Relaxed structures from a DFT study of Y on Si's site in Si (Fd-3m)

They can include metastable forms and reference structures, such as a clean host or a free molecule. Learned potentials proposed many of the starting structures, and made any amorphous part.

A periodic cell (Si255Y, net moment 1 μB), relaxed in r2SCAN:
256
Lattice="-10.8885 10.8885 10.8885 10.8885 -10.8885 10.8885 10.8885 10.8885 -10.8885" pbc="T T T"
Si 9.531 9.522 -9.51
Si 8.165 10.891 -8.162
Si 10.878 8.161 -8.124
Si 14.947 6.784 -6.773
Si 6.807 9.524 -6.803
Si 9.516 12.245 -6.786
Si 10.886 5.443 -5.441
Si 8.169 8.162 -5.444
Si 13.584 8.166 -5.438
Si 5.446 10.887 -5.443
Si 8.158 13.611 -5.435
Si 4.084 4.081 -4.078
Si 9.528 4.08 -4.081
Si 6.807 6.803 -4.082
Si 12.254 6.792 -4.073
Si 4.086 9.526 -4.083
Si 9.536 9.532 -4.096
Si 6.803 12.247 -4.076
Si 5.446 2.723 -2.706
Si 10.894 2.722 -2.722
Si 16.332 2.718 -2.719
Si 8.167 5.442 -2.72
Si 13.611 5.435 -2.716
Si 5.447 8.165 -2.721
Si 10.888 8.165 -2.728
Si 2.724 10.885 -2.722
Si 8.172 10.882 -2.728
Si 5.443 13.605 -2.717
Si 4.051 1.367 -1.353
Si 9.536 1.361 -1.361
Si 14.973 1.357 -1.358
Si 6.807 4.086 -1.35
Si 12.254 4.077 -1.357
Si 17.691 4.083 -1.361
Si 4.087 6.807 -1.359
Si 9.529 6.806 -1.363
Si 1.365 9.526 -1.358
Si 6.81 9.527 -1.364
Si 4.083 12.245 -1.358
Si 1.361 14.963 -1.361
Si 4.089 17.649 -1.396
Si 10.895 0 0.002
Si 16.334 -0.004 0.002
Si 21.734 0.031 -0.002
Si 8.173 2.721 0.001
Si 13.613 2.718 0.004
Si 2.691 2.765 -0.002
Si -0.004 5.449 0.003
Si 5.441 5.443 0.008
Si 10.892 5.444 -0.003
Si 2.725 8.166 0.002
Si 8.168 8.165 -0.001
Si 0.003 10.886 0.003
Si 5.449 10.885 -0.001
Si 2.721 13.604 0.002
Si 0.001 16.327 0.001
Si 2.686 18.984 -0.047
Si 1.123 1.599 1.282
Si 9.539 -1.364 1.362
Si 6.819 1.382 1.395
Si 12.253 1.361 1.365
Si 17.692 1.36 1.362
Si 4.089 4.08 1.378
Si 9.534 4.086 1.362
Si 14.972 4.083 1.361
Si 1.362 6.807 1.362
Si 6.809 6.806 1.363
Si 12.252 6.806 1.359
Si -1.361 9.527 1.361
Si 4.09 9.525 1.361
Si 9.532 9.526 1.358
Si 1.361 12.246 1.365
Si 6.811 12.244 1.36
Si -1.363 14.965 1.362
Si 4.086 14.96 1.362
Si 1.341 17.681 1.394
Y 2.956 -0.241 1.999
Si 16.335 -2.726 2.725
Si 8.181 -0.004 2.725
Si 13.614 -0.005 2.717
Si 10.892 2.724 2.725
Si 16.333 2.722 2.722
Si 2.72 5.446 2.726
Si 13.611 5.444 2.722
Si 8.182 5.456 2.721
Si 0 8.167 2.722
Si 5.448 8.165 2.725
Si 10.896 8.17 2.72
Si -2.722 10.888 2.722
Si 2.727 10.885 2.717
Si 8.171 10.884 2.722
Si -0.002 13.607 2.725
Si 5.451 13.603 2.723
Si 2.726 16.318 2.725
Si 5.523 -2.801 2.816
Si 5.449 2.733 2.764
Si -0.104 2.826 2.779
Si 1.388 -1.361 4.06
Si 12.253 -1.36 4.079
Si 6.826 -1.337 4.115
Si 4.082 1.333 4.056
Si 9.532 1.366 4.088
Si 14.975 1.352 4.077
Si -4.086 4.085 4.084
Si 1.366 4.095 4.102
Si 6.828 4.103 4.08
Si 12.253 4.085 4.086
Si -1.363 6.808 4.084
Si 4.087 6.804 4.086
Si 9.539 6.813 4.082
Si -4.084 9.529 4.084
Si 1.369 9.524 4.077
Si 6.81 9.525 4.086
Si -1.363 12.246 4.087
Si 4.082 12.246 4.079
Si 1.357 14.966 4.088
Si 6.813 14.961 4.085
Si -1.381 17.671 4.08
Si 10.896 -5.447 5.447
Si 13.614 -2.717 5.438
Si 0.021 -0.017 5.421
Si 5.443 0.028 5.449
Si 10.892 -0.003 5.444
Si 2.739 2.7 5.42
Si 8.167 2.725 5.447
Si 13.612 2.709 5.434
Si 5.448 5.442 5.445
Si 10.889 5.448 5.448
Si 16.331 5.442 5.444
Si -2.72 8.168 5.444
Si 2.724 8.164 5.445
Si 8.172 8.163 5.447
Si 13.609 8.164 5.445
Si -5.442 10.89 5.446
Si 0.013 10.887 5.434
Si 5.439 10.885 5.438
Si 10.89 10.883 5.446
Si -2.726 13.61 5.448
Si 2.725 13.607 5.444
Si 8.169 13.603 5.447
Si -5.441 16.327 5.447
Si 8.178 -2.73 5.45
Si -0.001 5.453 5.453
Si 5.452 16.321 5.451
Si 9.527 -6.805 6.804
Si 6.806 -4.084 6.808
Si 12.252 -4.071 6.796
Si 4.084 -1.362 6.79
Si 9.534 -1.362 6.809
Si 1.367 1.356 6.786
Si 6.817 1.357 6.815
Si 12.252 1.358 6.805
Si -1.36 4.082 6.808
Si 4.078 4.074 6.792
Si 9.531 4.083 6.808
Si 14.977 4.061 6.789
Si -4.08 6.802 6.804
Si 1.363 6.808 6.812
Si 6.807 6.804 6.807
Si 12.251 6.806 6.812
Si -6.802 9.524 6.801
Si -1.34 9.522 6.79
Si 4.085 9.525 6.806
Si 9.53 9.527 6.811
Si -4.084 12.248 6.812
Si 1.364 12.247 6.805
Si 6.793 12.247 6.796
Si 4.084 14.965 6.81
Si 13.607 5.407 8.138
Si -2.686 10.893 8.139
Si 10.888 -8.165 8.166
Si 8.167 -5.445 8.168
Si 13.614 -5.423 8.151
Si 5.44 -2.718 8.16
Si 10.892 -2.721 8.169
Si 2.724 -0.002 8.156
Si 8.175 -0.001 8.171
Si 0.008 2.714 8.156
Si 5.445 2.722 8.16
Si 10.888 2.717 8.167
Si -2.72 5.442 8.17
Si 2.728 5.439 8.16
Si 8.169 5.444 8.168
Si -5.443 8.164 8.163
Si 0.005 8.167 8.172
Si 5.446 8.164 8.168
Si 10.888 8.165 8.183
Si 2.725 10.886 8.167
Si 8.146 10.885 8.151
Si 12.248 -6.776 9.5
Si 4.083 -4.083 9.523
Si 9.527 -4.08 9.528
Si 1.364 -1.363 9.52
Si 6.805 -1.361 9.522
Si -1.355 1.355 9.519
Si 4.085 1.359 9.519
Si 9.533 1.356 9.531
Si -4.079 4.077 9.531
Si 1.366 4.077 9.518
Si 6.805 4.081 9.526
Si -1.356 6.801 9.531
Si 4.084 6.8 9.524
Si 9.525 6.804 9.538
Si -4.04 9.521 9.494
Si 1.366 9.527 9.53
Si 6.804 9.524 9.529
Si -9.532 9.56 9.536
Si 9.499 12.252 9.5
Si -5.376 10.926 10.843
Si 8.162 -8.163 10.892
Si 5.44 -5.441 10.887
Si 2.722 -2.722 10.884
Si 8.162 -2.718 10.887
Si 0.004 -0.004 10.883
Si 5.444 0 10.883
Si -2.713 2.712 10.885
Si 2.726 2.718 10.883
Si 8.167 2.719 10.885
Si -5.437 5.435 10.9
Si 0.01 5.435 10.885
Si 5.446 5.443 10.887
Si -2.713 8.159 10.9
Si 2.726 8.161 10.887
Si 8.168 8.17 10.897
Si -6.152 8.874 11.675
Si 6.779 -4.057 12.247
Si 4.077 -1.355 12.245
Si 1.369 1.353 12.245
Si 6.805 1.358 12.247
Si -1.331 4.053 12.243
Si 4.085 4.079 12.247
Si 1.366 6.799 12.248
Si 4.086 9.52 12.249
Si 9.471 -6.749 12.254
Si -4.034 6.756 12.274
Si 6.805 6.802 12.251
Si 8.125 -5.403 13.613
Si 5.429 -2.707 13.613
Si 2.724 -0.001 13.61
Si 0.018 2.704 13.613
Si 5.441 2.715 13.609
Si -2.673 5.395 13.62
Si 2.727 5.44 13.61
Si 8.154 5.428 13.61
Si 0.007 8.16 13.611
Si 4.082 -4.083 14.972
Si 1.365 -1.36 14.971
Si -1.358 1.356 14.972
Si 4.083 1.357 14.971
Si 1.366 4.08 14.972
Si 6.798 4.072 14.97
Si -1.35 6.797 14.974
Si 4.085 6.8 14.974
Si 2.727 2.72 16.334
Si 1.358 1.364 17.691
Si 2.723 -0.001 19.045

A periodic cell (Si255Y, net moment 1 μB), relaxed in HSE06:
256
Lattice="-10.8781 10.8781 10.8781 10.8781 -10.8781 10.8781 10.8781 10.8781 -10.8781" pbc="T T T"
Si 9.533 9.519 -9.518
Si 8.17 10.878 -8.159
Si 10.868 8.158 -8.127
Si 14.922 6.788 -6.775
Si 6.807 9.519 -6.8
Si 5.443 5.441 -5.441
Si 10.875 5.44 -5.435
Si 16.317 5.437 -5.438
Si 8.164 8.16 -5.437
Si 13.554 8.157 -5.424
Si 5.445 10.877 -5.441
Si 9.517 4.078 -4.078
Si 14.957 4.076 -4.075
Si 6.801 6.801 -4.079
Si 12.241 6.778 -4.057
Si 4.083 9.519 -4.082
Si 9.531 9.526 -4.086
Si 6.808 12.235 -4.083
Si 5.439 2.721 -2.722
Si 10.876 2.721 -2.715
Si 16.321 2.719 -2.718
Si 8.157 5.439 -2.718
Si 13.599 5.425 -2.705
Si 5.44 8.159 -2.719
Si 10.878 8.157 -2.72
Si 2.721 10.876 -2.722
Si 8.164 10.874 -2.723
Si 5.443 13.59 -2.726
Si 4.043 1.384 -1.371
Si 9.514 1.361 -1.356
Si 14.96 1.359 -1.358
Si 6.789 4.085 -1.358
Si 12.24 4.07 -1.35
Si 4.079 6.801 -1.361
Si 9.518 6.8 -1.36
Si 6.802 9.52 -1.363
Si 4.081 12.235 -1.363
Si 9.513 12.238 -1.357
Si 6.796 14.955 -1.362
Si 4.056 17.628 -1.409
Si 2.631 18.963 -0.074
Si 10.879 0.004 -0.001
Si 16.323 0.002 0.002
Si 2.676 2.735 -0.002
Si 8.145 2.723 0.001
Si 13.6 2.714 0.005
Si 0 5.439 -0.002
Si 5.431 5.439 0.006
Si 10.876 5.437 -0.002
Si 2.717 8.158 -0.002
Si 8.158 8.159 -0.001
Si 13.595 8.158 -0.001
Si 0.008 10.876 0.007
Si 5.441 10.876 -0.003
Si 2.72 13.592 -0.005
Si 8.155 13.595 0.002
Si 5.428 16.312 -0.004
Si 9.525 -1.36 1.359
Si 14.963 -1.353 1.366
Si 1.376 1.338 1.359
Si 6.794 1.373 1.398
Si 12.239 1.358 1.362
Si 17.685 1.359 1.36
Si -1.348 4.073 1.367
Si 4.066 4.075 1.358
Si 9.515 4.08 1.361
Si 14.961 4.078 1.36
Si 1.359 6.798 1.359
Si 6.798 6.802 1.358
Si 12.237 6.797 1.359
Si -1.359 9.517 1.36
Si 4.081 9.517 1.355
Si 9.519 9.519 1.358
Si 1.364 12.237 1.363
Si 6.797 12.235 1.361
Si 4.079 14.948 1.359
Si -1.363 14.954 1.361
Si 1.33 17.659 1.389
Y 3.405 -0.276 2.443
Si 10.879 -2.72 2.723
Si 16.322 -2.718 2.721
Si 8.171 0.002 2.721
Si 13.599 0 2.719
Si 0.022 2.703 2.706
Si 10.878 2.72 2.717
Si 16.323 2.718 2.718
Si -2.714 5.436 2.715
Si 2.717 5.441 2.723
Si 13.599 5.437 2.716
Si 8.176 5.462 2.718
Si 0 8.158 2.72
Si 5.438 8.159 2.719
Si 10.886 8.166 2.717
Si -2.719 10.878 2.718
Si 2.725 10.877 2.716
Si 8.159 10.877 2.719
Si 0.001 13.597 2.719
Si 5.439 13.593 2.721
Si 2.717 16.303 2.718
Si 5.442 2.764 2.759
Si 9.514 -4.075 4.08
Si 14.96 -4.077 4.078
Si 1.376 -1.36 4.057
Si 12.239 -1.357 4.077
Si 6.794 -1.321 4.092
Si -1.341 1.357 4.076
Si 9.523 1.366 4.085
Si 14.963 1.353 4.073
Si -4.07 4.076 4.076
Si 1.345 4.09 4.078
Si 6.829 4.112 4.083
Si 12.238 4.079 4.076
Si -1.365 6.802 4.079
Si 4.079 6.801 4.08
Si 9.529 6.814 4.078
Si 1.367 9.517 4.072
Si 6.797 9.519 4.077
Si -1.36 12.237 4.078
Si 4.076 12.237 4.08
Si 1.354 14.954 4.086
Si 6.799 14.951 4.081
Si -1.373 17.663 4.077
Si 4.136 1.56 4.279
Si 10.876 -5.434 5.44
Si 8.145 -2.718 5.442
Si 13.6 -2.714 5.433
Si 0.022 -0.013 5.422
Si 10.878 -0.003 5.439
Si -2.709 2.714 5.433
Si 8.16 2.724 5.443
Si 13.596 2.704 5.423
Si -0.007 5.448 5.441
Si 5.438 5.445 5.444
Si 10.876 5.439 5.433
Si 16.321 5.433 5.431
Si -2.724 8.161 5.436
Si 2.72 8.16 5.441
Si 8.158 8.161 5.437
Si 13.598 8.155 5.433
Si 0.011 10.88 5.427
Si 5.435 10.878 5.436
Si -2.72 13.6 5.436
Si 2.718 13.596 5.443
Si 8.159 13.595 5.441
Si 5.442 0.04 5.483
Si 2.675 2.813 5.532
Si 9.517 -6.797 6.797
Si 14.957 -6.795 6.795
Si 6.789 -4.078 6.804
Si 12.24 -4.069 6.789
Si 4.066 -1.361 6.794
Si 9.515 -1.358 6.799
Si 1.345 1.359 6.809
Si 6.829 1.363 6.831
Si 12.238 1.357 6.798
Si -1.361 4.08 6.799
Si 4.077 4.131 6.85
Si 9.521 4.082 6.801
Si 14.965 4.052 6.771
Si -4.082 6.797 6.796
Si 1.36 6.802 6.802
Si 6.799 6.804 6.801
Si 12.236 6.795 6.79
Si -1.342 9.515 6.779
Si 4.079 9.519 6.8
Si 9.515 9.52 6.795
Si -4.079 12.24 6.792
Si 1.358 12.237 6.803
Si 6.793 12.235 6.793
Si 13.599 -5.424 8.144
Si 13.587 5.392 8.111
Si -2.688 10.887 8.123
Si 8.151 10.88 8.149
Si 10.875 -8.154 8.159
Si 8.157 -5.437 8.158
Si 5.431 -2.713 8.158
Si 10.876 -2.721 8.156
Si 2.717 0.004 8.16
Si 8.176 -0.001 8.181
Si -0.007 2.722 8.167
Si 5.438 2.725 8.164
Si 10.876 2.714 8.158
Si -2.722 5.439 8.158
Si 8.158 5.441 8.16
Si 2.719 5.477 8.196
Si -5.451 8.155 8.153
Si 0.002 8.162 8.159
Si 5.441 8.164 8.163
Si 10.873 8.154 8.151
Si 2.721 10.88 8.16
Si 6.801 -6.798 9.521
Si 12.241 -6.776 9.497
Si 4.079 -4.08 9.52
Si 9.518 -4.079 9.519
Si 1.359 -1.36 9.517
Si 6.798 -1.361 9.521
Si 12.237 -1.36 9.516
Si 4.079 1.361 9.52
Si 9.529 1.359 9.533
Si 1.36 4.083 9.521
Si 6.799 4.082 9.523
Si 12.236 4.071 9.513
Si -1.358 6.798 9.517
Si 4.082 6.824 9.543
Si 9.516 6.801 9.52
Si -4.042 9.516 9.475
Si 1.36 9.522 9.52
Si 6.803 9.52 9.52
Si 9.505 12.236 9.504
Si -5.388 10.925 10.811
Si 10.868 -10.846 10.877
Si 8.164 -8.156 10.879
Si 5.44 -5.438 10.878
Si 8.158 -2.72 10.878
Si 0 0.001 10.877
Si 5.438 0 10.878
Si 2.72 2.722 10.879
Si 8.158 2.718 10.88
Si 0.002 5.439 10.881
Si 5.441 5.444 10.883
Si 10.874 5.432 10.873
Si -2.716 8.161 10.88
Si 2.719 8.174 10.893
Si 8.164 8.165 10.884
Si -6.185 8.845 11.564
Si 6.802 -4.082 12.239
Si 4.081 -1.364 12.236
Si 1.367 1.354 12.236
Si 6.797 1.358 12.238
Si -1.342 4.06 12.234
Si 4.079 4.081 12.238
Si -4.042 6.756 12.235
Si 1.36 6.801 12.241
Si 6.803 6.801 12.239
Si 5.441 -2.722 13.595
Si 2.725 -0.003 13.596
Si 0.011 2.708 13.599
Si 5.435 2.717 13.597
Si -2.688 5.404 13.606
Si 2.721 5.441 13.599
Si 8.151 5.43 13.599
Si -5.388 8.092 13.644
Si 4.081 -4.083 14.954
Si 1.364 -1.356 14.956
Si 6.797 -1.358 14.954
Si -1.359 1.359 14.957
Si 4.076 1.361 14.956
Si 1.358 4.084 14.956
Si 6.793 4.074 14.954
Si 0.001 0 16.316
Si 5.439 0.002 16.312
Si 2.718 2.724 16.315
Si 4.079 -1.36 17.667
Si 1.354 1.367 17.673
Si 2.717 -0.001 19.023
Si 1.33 -1.33 20.378

A periodic cell (Si255Y, charge -1), relaxed in HSE06:
256
Lattice="-10.8781 10.8781 10.8781 10.8781 -10.8781 10.8781 10.8781 10.8781 -10.8781" pbc="T T T"
Si 9.531 9.522 -9.515
Si 8.164 10.879 -8.158
Si 10.852 8.151 -8.115
Si 14.926 6.798 -6.771
Si 6.801 9.519 -6.799
Si 12.218 9.502 -6.78
Si 10.873 5.44 -5.435
Si 8.156 8.157 -5.435
Si 13.553 8.151 -5.413
Si 5.441 10.878 -5.439
Si 10.879 10.869 -5.441
Si 4.081 4.081 -4.081
Si 9.517 4.077 -4.078
Si 14.959 4.078 -4.078
Si 6.796 6.799 -4.077
Si 12.237 6.777 -4.052
Si 4.08 9.519 -4.08
Si 9.517 9.524 -4.078
Si 6.801 12.239 -4.079
Si 5.44 2.719 -2.719
Si 10.88 2.721 -2.717
Si 16.317 2.718 -2.72
Si 8.156 5.438 -2.718
Si 13.599 5.424 -2.704
Si 5.437 8.158 -2.717
Si 10.874 8.157 -2.718
Si 2.72 10.878 -2.72
Si 8.156 10.874 -2.718
Si 5.44 13.597 -2.721
Si 4.047 1.388 -1.36
Si 14.958 1.358 -1.359
Si 6.795 4.081 -1.356
Si 12.241 4.07 -1.35
Si 4.079 6.798 -1.358
Si 9.516 6.799 -1.358
Si 1.361 9.518 -1.359
Si 6.797 9.52 -1.358
Si 4.079 12.239 -1.361
Si 6.792 14.962 -1.353
Si 4.057 17.655 -1.382
Si 10.877 0.001 -0.002
Si 16.319 0.001 0.001
Si 5.479 0.06 -0.041
Si 2.675 2.746 -0.008
Si 8.158 2.719 -0.001
Si 13.599 2.713 0.007
Si 5.431 5.434 0.007
Si 10.88 5.439 -0.001
Si 2.719 8.157 0.001
Si 8.155 8.158 0.002
Si 0.006 10.877 0.007
Si 5.439 10.879 0
Si 2.718 13.599 -0.002
Si 0 16.318 -0.001
Si 2.659 18.998 -0.039
Si 1.333 1.385 1.342
Si 6.799 1.388 1.391
Si 12.236 1.356 1.362
Si 17.68 1.36 1.36
Si -1.363 4.083 1.364
Si 4.075 4.066 1.363
Si 9.52 4.081 1.358
Si 14.959 4.079 1.36
Si 1.359 6.796 1.36
Si 6.797 6.798 1.359
Si 12.239 6.8 1.359
Si -1.36 9.517 1.36
Si 4.082 9.517 1.357
Si 9.519 9.519 1.358
Si 1.363 12.239 1.362
Si 6.799 12.239 1.359
Si 4.082 14.954 1.357
Si 1.331 17.677 1.391
Y 3.209 -0.479 2.228
Si 10.877 -2.721 2.72
Si 16.319 -2.718 2.72
Si 8.162 -0.001 2.719
Si 13.598 -0.006 2.714
Si -0.003 2.722 2.711
Si 10.876 2.719 2.719
Si 16.319 2.719 2.72
Si 2.718 5.434 2.72
Si 13.598 5.439 2.719
Si 8.174 5.455 2.718
Si 0 8.156 2.719
Si 5.438 8.157 2.72
Si 10.884 8.166 2.718
Si -2.719 10.878 2.719
Si 2.725 10.878 2.713
Si 8.159 10.878 2.719
Si 0 13.599 2.719
Si 5.441 13.599 2.72
Si 2.72 16.314 2.718
Si 5.478 -2.759 2.779
Si 5.447 2.746 2.764
Si 14.958 -4.078 4.077
Si 12.236 -1.358 4.075
Si 6.799 -1.328 4.107
Si -1.352 1.36 4.079
Si 4.096 1.384 4.104
Si 9.515 1.363 4.082
Si 14.958 1.351 4.07
Si -4.077 4.08 4.08
Si 1.359 4.072 4.079
Si 6.821 4.108 4.08
Si 12.237 4.079 4.078
Si -1.361 6.796 4.08
Si 4.078 6.796 4.079
Si 9.527 6.809 4.075
Si -4.079 9.518 4.08
Si 1.369 9.517 4.07
Si 6.797 9.518 4.077
Si -1.359 12.239 4.078
Si 4.077 12.239 4.076
Si 1.356 14.96 4.082
Si -1.388 17.655 4.08
Si 5.44 -5.439 5.438
Si 10.88 -5.436 5.44
Si 8.158 -2.72 5.438
Si 13.598 -2.712 5.432
Si 10.876 0 5.438
Si -2.716 2.718 5.437
Si 2.727 2.721 5.441
Si 8.157 2.725 5.444
Si 13.597 2.705 5.424
Si -5.438 5.438 5.439
Si 0.001 5.435 5.437
Si 5.441 5.442 5.443
Si 10.877 5.442 5.437
Si -2.719 8.157 5.439
Si 2.719 8.156 5.439
Si 8.158 8.159 5.437
Si 13.597 8.157 5.44
Si -5.437 10.879 5.44
Si 0.014 10.878 5.424
Si 5.432 10.877 5.432
Si -2.723 13.599 5.436
Si 2.719 13.599 5.438
Si 8.155 13.596 5.44
Si -5.439 16.317 5.437
Si 5.447 0.045 5.466
Si 9.517 -6.797 6.796
Si 6.794 -4.075 6.799
Si 12.241 -4.069 6.79
Si 4.075 -1.356 6.786
Si 9.52 -1.361 6.8
Si 1.359 1.36 6.79
Si 6.821 1.361 6.827
Si 12.237 1.359 6.798
Si -1.363 4.082 6.801
Si 4.074 4.083 6.802
Si 9.521 4.081 6.8
Si 14.959 4.057 6.776
Si -4.086 6.805 6.803
Si 1.359 6.796 6.8
Si 6.798 6.802 6.801
Si 12.237 6.794 6.797
Si -6.796 9.516 6.795
Si -1.337 9.516 6.776
Si 4.078 9.517 6.798
Si 9.517 9.517 6.797
Si -4.074 12.238 6.796
Si 1.36 12.239 6.798
Si 6.788 12.234 6.79
Si 13.599 -5.423 8.143
Si 13.596 5.404 8.124
Si -2.685 10.88 8.123
Si 8.142 10.877 8.143
Si 10.873 -8.153 8.159
Si 8.156 -5.437 8.157
Si 5.431 -2.712 8.153
Si 10.88 -2.72 8.158
Si 2.718 0.001 8.153
Si 8.174 -0.001 8.174
Si 0.001 2.718 8.154
Si 5.44 2.724 8.161
Si 10.877 2.717 8.161
Si -2.724 5.443 8.162
Si 2.723 5.442 8.162
Si 8.16 5.441 8.161
Si -5.446 8.165 8.169
Si 0 8.157 8.157
Si 5.439 8.161 8.162
Si 10.878 8.158 8.159
Si 2.72 10.878 8.158
Si 6.796 -6.796 9.518
Si 12.237 -6.77 9.495
Si 4.079 -4.078 9.517
Si 9.515 -4.076 9.518
Si 1.359 -1.359 9.515
Si 6.797 -1.36 9.517
Si -1.361 1.36 9.515
Si 4.078 1.36 9.515
Si 9.527 1.356 9.528
Si 1.359 4.08 9.515
Si 6.798 4.082 9.521
Si 12.237 4.077 9.513
Si -1.364 6.805 9.525
Si 4.078 6.801 9.521
Si 9.517 6.803 9.522
Si -4.057 9.54 9.495
Si 1.358 9.518 9.517
Si 6.8 9.518 9.52
Si -1.358 12.238 9.513
Si 9.489 12.239 9.495
Si 10.851 -10.834 10.869
Si 8.156 -8.154 10.876
Si 5.437 -5.436 10.878
Si 10.874 -5.436 10.876
Si 2.718 -2.718 10.876
Si 8.155 -2.717 10.878
Si 0 0 10.875
Si 5.438 0.001 10.876
Si -2.718 2.719 10.877
Si 2.719 2.719 10.875
Si 8.158 2.718 10.878
Si 0 5.437 10.876
Si 5.439 5.443 10.88
Si -5.446 5.45 10.885
Si -2.731 8.165 10.885
Si 2.718 8.159 10.878
Si 8.164 8.166 10.886
Si -6.004 8.723 11.442
Si 6.796 -4.077 12.239
Si 4.082 -1.362 12.236
Si 1.369 1.351 12.236
Si 6.797 1.358 12.237
Si -1.338 4.057 12.236
Si 4.078 4.079 12.236
Si 9.516 4.078 12.236
Si 1.358 6.798 12.238
Si 6.8 6.8 12.238
Si -1.357 9.516 12.235
Si 4.08 9.516 12.235
Si -4.058 6.777 12.26
Si 8.155 -5.436 13.594
Si 5.438 -2.719 13.599
Si 2.725 -0.006 13.597
Si 0.014 2.705 13.597
Si 5.432 2.713 13.596
Si -2.685 5.404 13.599
Si 2.719 5.439 13.597
Si 8.142 5.424 13.596
Si 4.079 -4.08 14.958
Si 1.363 -1.358 14.958
Si -1.36 1.359 14.958
Si 4.077 1.356 14.958
Si -4.075 4.077 14.957
Si 1.36 4.079 14.958
Si 6.789 4.07 14.953
Si -1.358 6.794 14.957
Si 0 0 16.318
Si 2.719 2.719 16.318
Si 1.356 1.363 17.679
Si 2.72 0 19.033
Si 1.332 -1.328 20.396
